Relaxed structures: Fd-3m TiW(100) [bcc (100)] on Fm-3m TaN(100)

1 cell of TiW(100) on 2 of TaN(100), with [01-1] along [001]; the film is strained by −2.1% and −2.1% in the plane and +2.8% along its normal. The learned potential PET-MAD placed the film on the substrate, for up to three pairs of terminations. DFT then relaxed up to 6 Å on each side of the interface, with the rest of the substrate held and the rest of the film rigid, and the same atoms of each slab alone.

The strained slab of Fd-3m TiW(100) [bcc (100)] alone (8 Ti and 8 W atoms), relaxed in r2SCAN+rVV10:
16
Lattice="3.1032 3.1032 0 -3.1032 3.1032 0 0 0 25.6" pbc="T T F"
Ti 1.293 4.589 7.161
W 1.297 1.489 7.399
Ti -0.256 3.039 8.739
W 2.847 3.04 8.777
Ti 1.296 1.488 10.354
W 1.296 4.591 10.365
W -0.256 3.04 12.031
Ti 2.848 3.04 12.013
W 1.296 1.489 13.608
Ti 1.295 4.592 13.608
W 2.848 3.039 15.216
Ti -0.256 3.041 15.252
Ti 1.296 1.486 16.864
W 1.297 4.59 16.852
W -0.251 3.043 18.254
Ti 2.846 3.038 18.515
